Relaxed structures from a DFT study of these cases:
- an O vacancy near the interface of amorphous HfO2 on amorphous In3GaZn2O8
- an O vacancy with added F near the interface of amorphous HfO2 on amorphous In3GaZn2O8

They can include metastable forms and reference structures, such as a clean host or a free molecule. Learned potentials proposed many of the starting structures, and made any amorphous part.

A periodic cell (Ga10Hf40In30O159Zn20), relaxed in r2SCAN:
259
Lattice="11 0 0 0 11 0 0 0 26.6804" pbc="T T T"
O 5.128 3.141 0.056
O 4.337 5.799 0.329
In 1.698 9.322 0.282
Ga 0.849 4.084 0.712
O 3.469 8.328 0.67
O 10.489 5.393 0.889
In 9.652 1.835 0.996
Zn 4.94 1.498 1.137
O 0.395 7.817 1.128
O 6.969 5.388 1.431
O 7.474 9.683 1.422
Zn 6.888 7.548 1.514
O 8.855 7.368 1.603
In 9.667 9.389 1.822
O 0.543 2.662 1.93
Zn 5.698 4.005 1.942
O 1.949 5.074 1.922
In 4.786 9.772 1.89
O 0.736 10.238 1.953
In 3.686 6.61 2.103
Zn 7.223 0.395 2.332
In 8.828 5.274 2.336
In 1.761 1.011 2.399
Ga 0.732 6.446 2.371
O 9.254 0.39 2.513
O 3.503 2.165 2.508
O 6.356 2.215 2.488
O 9.095 3.215 2.777
O 5.34 7.787 2.756
O 3.081 10.447 3.154
Zn 3.051 3.894 3.279
O 4.656 5.051 3.307
O 2.103 7.311 3.294
O 10.522 5.883 3.642
O 5.819 10.723 3.661
In 1.562 9.186 3.828
Zn 4.341 0.945 3.883
Zn 7.627 2.466 3.935
O 10.306 9.089 3.935
In 10.94 3.528 3.992
O 0.647 1.363 4.3
O 7.926 5.65 4.256
In 9.935 0.14 4.561
In 5.781 6.552 4.579
In 9.248 7.371 4.683
O 1.855 3.963 4.783
O 7.286 8.087 4.865
O 8.019 0.723 4.965
In 6.645 9.918 5.389
O 3.499 1.386 5.516
O 7.034 3.102 5.684
O 9.782 3.711 5.684
O 3.866 6.883 5.717
Ga 8.061 4.662 5.864
O 1.872 9.126 5.888
In 2.603 5.262 6.232
In 1.544 1.312 6.257
O 6.286 5.501 6.323
O 4.756 9.693 6.44
O 10.729 0.069 6.538
O 9.878 7.966 6.564
Ga 3.421 8.405 6.643
Zn 5.47 3.58 6.849
Ga 4.242 0.416 6.909
In 7.624 1.45 6.958
Zn 0.307 9.181 7.012
O 7.513 10.367 7.236
O 5.565 1.559 7.426
O 3.795 4.193 7.506
O 8.758 5.352 7.474
O 0.991 5.574 7.461
In 10.537 4.027 7.699
O 2.699 0.359 7.885
Ga 9.106 7.098 7.947
O 0.84 2.336 7.953
O 9.072 2.327 8.103
Zn 6.422 6.04 8.129
O 2.98 8.072 8.456
In 10.312 0.586 8.58
O 6.344 4.045 8.778
O 7.508 7.596 8.752
O 0.516 9.752 8.897
Zn 1.389 6.695 9.001
In 7.026 9.717 9.122
O 10.374 7.035 9.286
Zn 5.415 1.324 9.436
Zn 2.089 2.041 9.409
In 2.631 9.932 9.488
In 4.339 4.438 9.55
O 4.925 10.399 9.607
O 7.279 1.169 9.733
O 5.322 6.381 9.749
In 8.011 3.35 9.773
O 10.029 4.26 9.815
O 9.071 10.038 9.752
O 3.98 2.442 9.908
O 2.665 5.633 10.193
Ga 10.508 8.792 10.288
O 10.444 1.232 10.528
In 3.742 7.354 10.664
O 1.286 7.908 10.748
O 2.291 0.515 10.761
Ga 9.779 5.924 10.797
In 6.978 7.069 11.025
O 1.642 3.012 11.195
O 7.981 5.27 11.17
O 6.584 9.09 11.151
In 8.557 0.577 11.275
O 9.141 7.674 11.343
In 10.606 3.062 11.636
O 3.479 9.154 11.581
Ga 5.101 10.134 11.582
O 8.492 2.704 11.786
Zn 0.754 0.387 11.876
In 3.553 1.95 11.963
O 4.039 4.083 12.096
In 2.038 4.85 12.087
O 10.819 9.686 12.082
O 5.415 0.898 12.235
O 10.862 5.263 12.182
O 5.242 6.813 12.452
In 1.359 8.334 12.802
Zn 8.088 4.252 12.918
O 8.044 10.674 13.031
In 9.119 8.791 13.123
O 10.787 1.502 13.167
Ga 4.98 5.152 13.217
O 2.265 6.483 13.439
O 2.588 0.991 13.575
O 5.174 9.853 13.654
O 6.405 4.157 13.755
O 1.205 3.899 13.941
O 10.676 7.56 13.936
Zn 5.805 8.025 13.933
O 7.664 7.652 14.003
Hf 6.352 0.408 14.202
O 9.255 4.639 14.404
Hf 0.069 5.643 14.393
Zn 3.367 10.37 14.352
Zn 9.771 0.717 14.702
Hf 1.169 2.039 14.695
O 2.245 8.771 14.708
O 4.334 5.311 14.976
O 5.213 1.943 15.057
O 8.069 0.405 15.393
Hf 3.116 6.954 15.378
O 0.469 10.937 15.378
Zn 8.309 6.711 15.51
O 10.416 2.416 15.69
Hf 5.839 3.903 15.724
O 4.883 7.973 15.651
O 1.521 5.833 15.953
O 2.467 2.408 16.217
O 5.824 10.761 16.152
O 7.507 2.801 16.341
O 10.025 5.977 16.271
O 3.096 10.754 16.297
Hf 9.263 3.898 16.41
O 6.996 5.435 16.353
Hf 1.357 9.736 16.649
Hf 4.344 1.234 16.819
O 7.648 7.939 17.014
Hf 5.813 8.929 17.167
Hf 7.8 0.923 17.31
O 4.702 3.409 17.317
O 2.52 7.828 17.316
O 10.81 8.296 17.375
O 0.114 4.097 17.617
O 9.496 10.677 17.646
Hf 0.637 6.426 17.706
Hf 1.993 3.319 17.909
O 8.617 4.624 18.222
O 5.953 1.281 18.296
O 9.216 2.047 18.294
Hf 7.083 6.013 18.32
Hf 9.038 8.803 18.31
O 5.306 7.371 18.39
O 4.496 9.885 18.507
O 7.231 10.027 18.488
O 1.292 10.652 18.468
O 3.363 1.898 18.656
O 2.195 5.16 18.754
O 0.885 2.11 19.116
Hf 10.482 0.537 19.236
O 5.978 4.823 19.336
Hf 3.587 8.12 19.299
Hf 5.241 3.004 19.413
Hf 10.038 3.644 19.44
O 10.668 5.837 19.523
O 8.358 7.17 19.464
O 1.453 7.678 19.71
Hf 2.517 0.638 20.044
O 9.998 9.467 19.997
Hf 5.92 10.698 20.006
O 6.802 2.439 20.525
O 4.529 1.032 20.688
O 9.835 1.905 20.735
Hf 1.523 5.75 20.657
O 3.614 6.625 20.689
O 2.743 9.659 20.684
O 8.719 4.463 20.758
O 5.151 9.033 20.879
O 0.666 0.145 20.994
O 0.497 3.963 21.036
O 4.264 3.693 21.116
Hf 9.297 6.32 21.128
Hf 0.718 9.043 21.165
O 7.371 10.681 21.345
O 2.321 1.889 21.677
O 0.097 6.953 21.887
Hf 7.498 3.442 22.018
Hf 0.352 2.109 22.07
O 8.03 7.606 22.051
Hf 4.393 5.468 22.213
O 6.411 5.151 22.373
O 2.265 5.589 22.545
Hf 3.95 9.045 22.512
Hf 4.166 2.16 22.595
Hf 8.238 9.526 22.605
O 1.991 8.509 22.77
O 10.244 9.398 22.782
O 4.235 10.98 23.032
O 8.843 5.358 23.102
O 4.912 7.316 23.218
O 6.193 2.276 23.297
O 8.898 2.574 23.317
O 0.607 0.661 23.715
O 4.101 4.029 23.651
Hf 7.217 6.602 23.736
O 0.45 3.224 23.794
Hf 1.369 6.85 23.83
O 7.263 8.674 24.194
O 8.577 10.89 24.26
O 3.204 1.813 24.448
Hf 9.767 4.163 24.514
Hf 7.545 1.714 24.745
O 3.788 9.133 24.731
Hf 10.527 10.23 24.678
O 10.93 5.888 24.898
O 5.761 5.769 25.006
O 2.843 6.294 25.018
Hf 4.066 0.074 25.069
O 0.614 8.488 25.217
O 6.045 0.239 25.263
Hf 1.206 1.856 25.28
O 8.028 3.545 25.485
O 8.374 6.364 25.478
Hf 3.923 4.32 25.647
Hf 4.504 7.395 25.603
Hf 7.39 9.835 26.029
O 10.884 0.525 26.206
O 10.607 3.096 26.185
O 2.172 3.525 26.218
O 9.352 9.13 26.195
O 2.434 0.234 26.326
Zn 7.02 4.98 26.269
Hf 10.054 7.105 26.346
O 6.088 8.312 26.496
O 8.026 0.966 26.633

A periodic cell (Ga10Hf40In30O159Zn20, charge +1, net moment 1 μB), relaxed in r2SCAN:
259
Lattice="11 0 0 0 11 0 0 0 26.6804" pbc="T T T"
O 7.781 0.799 0.083
O 6.078 8.483 0.168
In 1.673 9.244 0.208
O 4.293 5.68 0.317
O 4.974 0.096 0.557
O 3.404 8.202 0.672
Ga 0.758 4.068 0.776
In 9.598 1.74 0.946
O 10.428 5.41 0.931
Zn 4.974 2.013 1.089
O 0.334 7.774 1.12
O 6.941 5.226 1.421
Zn 6.794 7.208 1.511
O 8.726 7.43 1.621
In 9.807 9.288 1.821
O 0.507 2.553 1.891
In 4.725 9.453 1.889
O 0.782 10.172 1.913
Zn 7.135 0.52 2.042
In 1.854 0.939 2.13
O 1.819 4.99 2.083
In 3.598 6.398 2.116
In 8.823 5.212 2.337
O 9.086 0.173 2.404
O 3.501 2.185 2.391
Ga 0.66 6.451 2.437
O 6.234 2.23 2.683
O 9.059 3.079 2.698
Zn 6.078 4.17 2.823
O 5.292 7.563 2.78
O 3.19 10.422 3.013
O 2.079 7.313 3.27
O 5.971 10.536 3.297
Zn 2.989 3.732 3.419
O 4.492 4.988 3.536
Zn 4.498 0.91 3.696
O 10.382 5.922 3.684
In 1.652 9.231 3.82
In 10.937 3.304 3.946
O 10.396 9.065 3.932
Zn 7.744 2.341 4.022
O 7.542 5.248 4.059
O 0.711 1.206 4.178
In 9.967 0.068 4.553
In 5.697 6.533 4.697
In 9.343 7.415 4.771
O 7.341 7.95 4.811
O 1.804 3.719 4.949
O 8.027 0.616 4.964
In 6.71 9.846 5.246
O 3.626 1.348 5.332
O 9.732 3.617 5.579
O 7.03 2.996 5.738
Ga 8.004 4.599 5.803
O 3.834 6.835 5.771
O 1.911 9.114 5.864
In 1.641 1.434 6.148
O 4.782 9.656 6.227
In 2.614 5.18 6.281
O 6.297 5.457 6.374
O 10.795 0.136 6.512
O 9.883 8.112 6.621
Ga 3.439 8.4 6.638
Ga 4.296 0.381 6.762
Zn 5.485 3.512 6.907
In 7.632 1.35 7.02
Zn 0.382 9.261 7.018
O 7.445 10.271 7.18
O 8.865 5.426 7.263
O 5.562 1.502 7.433
O 0.979 5.581 7.432
In 10.527 4.02 7.628
O 3.808 4.134 7.557
O 2.757 0.365 7.744
O 0.896 2.367 7.916
Ga 9.132 7.123 7.937
O 9.096 2.331 8.076
Zn 6.432 6.033 8.167
O 3.02 8.107 8.453
In 10.411 0.635 8.553
O 6.378 4.05 8.793
O 7.535 7.557 8.765
O 0.583 9.791 8.907
Zn 1.383 6.672 8.997
In 7.062 9.678 9.111
O 10.39 7.042 9.276
Zn 5.407 1.273 9.42
Zn 2.124 2.126 9.399
In 2.696 10.013 9.422
In 4.383 4.44 9.605
O 4.926 10.36 9.613
O 7.295 1.137 9.669
O 9.114 10.035 9.711
In 8.038 3.333 9.768
O 10.025 4.281 9.77
O 5.337 6.394 9.786
O 4.021 2.439 9.923
O 2.684 5.634 10.169
Ga 10.553 8.802 10.277
O 10.46 1.248 10.512
In 3.719 7.401 10.602
O 2.317 0.556 10.729
O 1.302 7.875 10.746
Ga 9.789 5.936 10.788
In 6.99 7.075 11.077
In 8.569 0.556 11.23
O 1.668 3.035 11.193
O 8.001 5.274 11.18
O 6.621 9.108 11.15
O 9.163 7.685 11.341
In 10.625 3.075 11.614
O 3.482 9.161 11.614
Ga 5.119 10.117 11.604
Zn 0.777 0.401 11.838
O 8.509 2.688 11.769
In 3.588 1.95 11.969
O 4.075 4.102 12.083
In 2.069 4.877 12.076
O 10.862 9.697 12.067
O 5.449 0.886 12.239
O 10.884 5.261 12.164
O 5.289 6.841 12.498
In 1.421 8.364 12.792
Zn 8.108 4.24 12.907
O 8.088 10.696 13.021
In 9.161 8.805 13.115
O 10.844 1.518 13.157
Ga 5.011 5.17 13.215
O 2.313 6.507 13.434
O 2.647 1.006 13.605
O 5.209 9.857 13.685
O 6.43 4.161 13.762
O 1.251 3.926 13.942
O 10.723 7.575 13.915
O 7.702 7.693 14.029
Zn 5.834 8.028 14.007
Hf 6.395 0.402 14.208
O 9.285 4.643 14.386
Hf 0.093 5.66 14.367
Zn 3.406 10.38 14.405
Zn 9.814 0.733 14.677
Hf 1.208 2.065 14.686
O 2.268 8.791 14.74
O 4.369 5.323 14.981
O 5.247 1.948 15.062
O 8.126 0.379 15.392
Hf 3.155 6.966 15.371
O 0.531 10.984 15.401
Zn 8.321 6.741 15.529
O 10.444 2.431 15.686
Hf 5.868 3.915 15.722
O 4.903 8.006 15.723
O 1.544 5.862 15.936
O 2.496 2.397 16.239
O 5.87 10.772 16.192
O 7.54 2.798 16.327
O 10.04 5.987 16.252
Hf 9.281 3.908 16.381
O 7.027 5.437 16.363
O 3.174 10.715 16.389
Hf 1.369 9.759 16.669
Hf 4.382 1.258 16.814
O 7.663 7.944 17.053
Hf 7.853 0.916 17.298
O 4.731 3.434 17.341
O 2.537 7.825 17.34
O 10.844 8.288 17.349
Hf 5.859 8.96 17.267
O 0.133 4.113 17.609
Hf 0.617 6.398 17.669
O 9.58 10.683 17.66
Hf 1.999 3.296 17.93
O 8.657 4.634 18.207
O 5.98 1.305 18.289
O 9.215 2.032 18.349
Hf 7.105 6.005 18.338
Hf 9.091 8.816 18.317
O 5.316 7.318 18.401
O 7.297 10.072 18.492
O 1.389 10.617 18.527
O 3.39 1.889 18.688
O 2.2 5.166 18.746
O 4.656 9.8 18.792
O 0.871 2.096 19.098
Hf 3.524 8.073 19.197
Hf 10.498 0.517 19.308
Hf 5.229 3.001 19.412
Hf 10.06 3.65 19.432
O 6.1 4.759 19.425
O 10.68 5.863 19.532
O 8.357 7.182 19.48
O 1.471 7.709 19.774
O 10.146 9.397 19.945
Hf 2.614 0.569 20.076
Hf 6.218 10.987 20.128
O 6.796 2.238 20.514
Hf 1.532 5.764 20.637
O 3.683 6.634 20.613
O 8.721 4.474 20.745
O 4.556 1.048 20.768
O 9.888 1.944 20.773
O 2.964 9.59 20.783
O 0.751 0.119 21.029
O 0.525 3.991 21.031
O 7.993 10.847 21.01
O 4.302 3.709 21.116
Hf 9.301 6.347 21.14
Hf 0.739 9.039 21.236
O 2.33 1.936 21.64
O 5.837 9.623 21.69
Hf 7.471 3.429 21.935
O 0.105 6.979 21.921
Hf 0.392 2.142 22.07
O 8.012 7.62 22.073
Hf 4.411 5.533 22.165
O 6.421 5.15 22.408
O 2.291 5.663 22.521
Hf 7.962 9.59 22.492
Hf 4.096 2.198 22.645
Hf 4.034 9.213 22.652
O 10.066 9.407 22.748
O 1.99 8.589 22.891
O 8.886 5.391 23.078
O 3.97 0.134 23.19
O 6.142 2.341 23.231
O 4.834 7.339 23.237
O 8.76 2.647 23.331
O 4.045 4.112 23.602
O 0.561 0.662 23.726
O 0.361 3.236 23.81
Hf 7.251 6.563 23.751
Hf 1.341 6.882 23.799
O 8.455 10.917 24.209
O 7.129 8.609 24.267
O 3.164 1.982 24.616
Hf 9.675 4.211 24.566
Hf 10.392 10.241 24.587
Hf 7.4 1.76 24.7
O 6.041 0.208 24.886
O 10.943 5.896 24.933
O 3.894 9.223 24.862
O 2.837 6.366 25.028
O 5.798 5.862 25.063
O 0.468 8.508 25.225
Hf 4.04 0.206 25.294
Hf 1.091 1.888 25.297
O 8.398 6.228 25.465
O 8.037 3.459 25.609
Hf 3.791 4.256 25.561
Hf 4.487 7.363 25.605
Hf 7.22 9.852 25.855
O 10.708 0.55 26.158
O 5.294 3.071 26.211
O 10.554 3.115 26.212
O 2.086 3.55 26.294
Zn 6.68 4.631 26.32
Hf 9.977 7.103 26.316
O 9.166 9.154 26.251
O 2.28 0.291 26.44

A periodic cell (Ga10Hf40In30O159Zn20, charge +1, net moment 1 μB), relaxed in r2SCAN:
259
Lattice="11 0 0 0 11 0 0 0 26.6804" pbc="T T T"
O 4.339 5.739 0.338
In 1.767 9.261 0.292
Zn 6.191 1.562 0.651
Ga 0.785 4.118 0.727
O 3.555 8.295 0.71
O 10.376 5.388 0.845
In 9.686 1.762 0.998
O 6.238 10.539 1.043
O 0.374 7.777 1.136
O 6.957 5.138 1.446
Zn 6.813 7.142 1.411
O 8.744 7.411 1.619
O 0.554 2.604 1.849
In 9.874 9.268 1.855
O 0.821 10.239 1.936
In 1.972 1.031 2.036
Zn 5.505 3.824 2.045
O 1.856 5.079 1.996
In 3.642 6.453 2.13
In 4.815 9.444 2.137
O 9.135 0.16 2.377
In 8.834 5.21 2.366
O 3.566 2.298 2.458
Ga 0.745 6.509 2.481
O 6.328 2.086 2.591
Zn 7.243 0.205 2.75
O 9.127 3.119 2.745
O 5.404 7.531 2.757
O 3.209 10.492 2.959
O 2.158 7.418 3.262
O 4.59 4.956 3.384
Zn 2.979 3.8 3.458
Zn 4.47 1.066 3.72
O 10.496 5.887 3.652
In 1.668 9.327 3.847
O 5.764 10.523 3.778
Zn 7.684 2.512 3.945
O 10.387 9.043 3.949
In 10.954 3.389 3.998
O 0.68 1.291 4.21
O 7.905 5.576 4.251
In 9.986 0.084 4.558
In 5.785 6.441 4.636
In 9.258 7.345 4.721
O 8.03 0.652 4.873
O 1.807 3.849 4.948
O 7.28 8.007 4.886
O 3.553 1.308 5.395
In 6.664 9.8 5.531
O 7.048 3.064 5.676
O 9.778 3.669 5.67
O 3.875 6.837 5.742
Ga 8.077 4.629 5.885
O 1.939 9.136 5.889
In 1.591 1.401 6.188
In 2.616 5.23 6.327
O 6.301 5.432 6.375
O 10.777 0.094 6.526
O 4.788 9.645 6.53
O 9.888 8.009 6.577
Ga 3.445 8.362 6.677
Ga 4.256 0.405 6.839
In 7.666 1.426 6.921
Zn 5.492 3.537 6.908
Zn 0.35 9.204 6.999
O 7.61 10.363 7.268
O 5.6 1.514 7.401
O 8.797 5.375 7.449
O 0.98 5.594 7.486
O 3.805 4.137 7.564
In 10.546 4.026 7.701
O 2.73 0.414 7.841
O 0.864 2.354 7.933
Ga 9.119 7.124 7.953
O 9.078 2.322 8.099
Zn 6.454 6.026 8.169
O 2.992 8.068 8.484
In 10.358 0.593 8.567
O 7.513 7.61 8.749
O 6.363 4.028 8.802
O 0.557 9.756 8.893
Zn 1.38 6.697 9.036
In 7.062 9.738 9.163
O 10.369 7.042 9.299
Zn 5.428 1.304 9.41
Zn 2.128 2.067 9.38
In 2.671 9.978 9.446
In 4.369 4.434 9.61
O 4.929 10.386 9.626
O 7.29 1.126 9.746
In 8.028 3.324 9.782
O 10.032 4.264 9.815
O 5.343 6.381 9.773
O 9.113 10.034 9.769
O 4.016 2.43 9.917
O 2.685 5.643 10.201
Ga 10.537 8.794 10.296
O 10.465 1.244 10.514
In 3.749 7.382 10.639
O 2.307 0.532 10.745
Ga 9.78 5.93 10.806
O 1.272 7.881 10.768
In 6.99 7.08 11.051
O 1.668 3.026 11.191
O 7.986 5.271 11.177
O 6.6 9.104 11.18
In 8.594 0.57 11.283
O 9.144 7.676 11.362
In 10.628 3.071 11.617
O 3.47 9.159 11.603
Ga 5.1 10.134 11.597
O 8.51 2.698 11.79
Zn 0.772 0.392 11.855
In 3.563 1.95 11.959
O 4.061 4.094 12.084
In 2.053 4.867 12.087
O 10.838 9.697 12.094
O 10.871 5.265 12.187
O 5.422 0.897 12.257
O 5.259 6.831 12.47
In 1.381 8.35 12.804
Zn 8.098 4.248 12.913
In 9.137 8.798 13.131
O 8.075 10.692 13.055
O 10.805 1.512 13.153
Ga 4.998 5.164 13.208
O 2.276 6.495 13.452
O 2.6 0.995 13.58
O 5.179 9.855 13.672
O 6.417 4.167 13.764
O 1.227 3.916 13.944
O 10.695 7.57 13.944
O 7.675 7.683 14.033
Zn 5.814 8.031 13.959
Hf 6.355 0.416 14.197
O 9.255 4.657 14.407
Hf 0.075 5.653 14.386
Zn 3.373 10.373 14.357
Zn 9.763 0.734 14.67
Hf 1.174 2.054 14.677
O 2.241 8.78 14.736
O 4.336 5.318 14.967
O 5.216 1.956 15.063
O 8.069 0.441 15.399
Hf 3.123 6.952 15.373
O 0.459 10.954 15.381
Zn 8.309 6.721 15.521
O 10.422 2.436 15.673
Hf 5.833 3.922 15.719
O 4.879 7.983 15.678
O 1.529 5.841 15.963
O 2.464 2.406 16.216
O 5.826 10.771 16.165
O 7.499 2.83 16.35
O 10.027 5.991 16.272
O 3.101 10.75 16.314
Hf 9.265 3.903 16.395
O 6.97 5.464 16.36
Hf 1.347 9.749 16.628
Hf 4.333 1.249 16.803
O 7.636 7.956 17.036
Hf 5.808 8.951 17.187
Hf 7.791 0.946 17.303
O 4.673 3.445 17.318
O 2.516 7.83 17.343
O 10.804 8.311 17.377
O 0.12 4.12 17.613
O 9.489 10.688 17.648
Hf 0.62 6.438 17.694
Hf 2 3.337 17.897
O 8.616 4.649 18.211
O 5.931 1.304 18.279
O 9.232 2.072 18.257
Hf 7.072 6.028 18.322
Hf 9.033 8.82 18.315
O 5.287 7.386 18.411
O 7.229 10.055 18.508
O 1.299 10.656 18.475
O 4.495 9.891 18.567
O 3.356 1.911 18.658
O 2.191 5.177 18.774
O 0.888 2.128 19.107
Hf 10.486 0.554 19.212
Hf 3.539 8.13 19.248
Hf 5.214 3.024 19.38
Hf 10.035 3.667 19.411
O 5.978 4.837 19.36
O 10.663 5.858 19.527
O 8.341 7.191 19.474
O 1.426 7.7 19.73
Hf 2.515 0.638 20.034
O 9.993 9.471 20.014
Hf 5.952 10.762 20.029
O 6.803 2.434 20.455
O 4.521 1.071 20.701
O 9.819 1.92 20.69
O 8.718 4.501 20.733
Hf 1.505 5.769 20.653
O 3.602 6.685 20.706
O 2.757 9.654 20.702
O 0.66 0.162 20.993
O 0.472 3.98 21.041
O 5.246 9.142 21.004
O 4.247 3.718 21.104
Hf 9.291 6.356 21.119
Hf 0.71 9.061 21.179
O 7.448 10.782 21.338
O 2.291 1.913 21.667
Hf 7.474 3.473 21.923
O 0.089 6.983 21.903
Hf 0.307 2.123 22.035
O 8.01 7.633 22.065
Hf 4.379 5.498 22.188
O 6.397 5.176 22.359
Hf 3.955 9.066 22.514
Hf 4.111 2.196 22.565
O 2.253 5.617 22.555
Hf 8.213 9.548 22.578
O 1.974 8.551 22.822
O 10.216 9.422 22.818
O 4.127 0.022 23.041
O 8.836 5.411 23.072
O 6.18 2.295 23.201
O 8.926 2.591 23.194
O 4.881 7.311 23.247
O 4.078 4.054 23.637
O 0.557 0.687 23.73
Hf 7.183 6.607 23.724
O 0.443 3.264 23.768
Hf 1.361 6.875 23.824
O 7.128 8.739 24.164
O 8.535 10.884 24.27
O 3.146 1.874 24.479
Hf 9.749 4.223 24.466
Hf 7.57 1.75 24.56
Hf 10.49 10.26 24.706
O 3.845 9.163 24.789
O 10.908 5.93 24.898
O 5.742 5.756 25.008
Hf 4.021 0.131 25.054
O 2.833 6.34 25.051
O 5.987 0.365 25.214
Hf 1.139 1.969 25.236
O 7.99 3.583 25.299
O 0.54 8.534 25.279
O 8.332 6.384 25.457
Hf 3.919 4.283 25.628
Hf 4.518 7.372 25.606
Hf 7.259 9.829 25.96
O 10.556 3.129 26.141
O 10.932 0.555 26.221
O 2.143 3.583 26.24
Zn 6.876 4.78 26.265
Hf 9.975 7.089 26.349
O 9.208 9.213 26.32
O 2.59 0.251 26.546
O 7.991 1.151 26.547
O 5.3 3.153 26.606
O 6.203 8.194 26.554
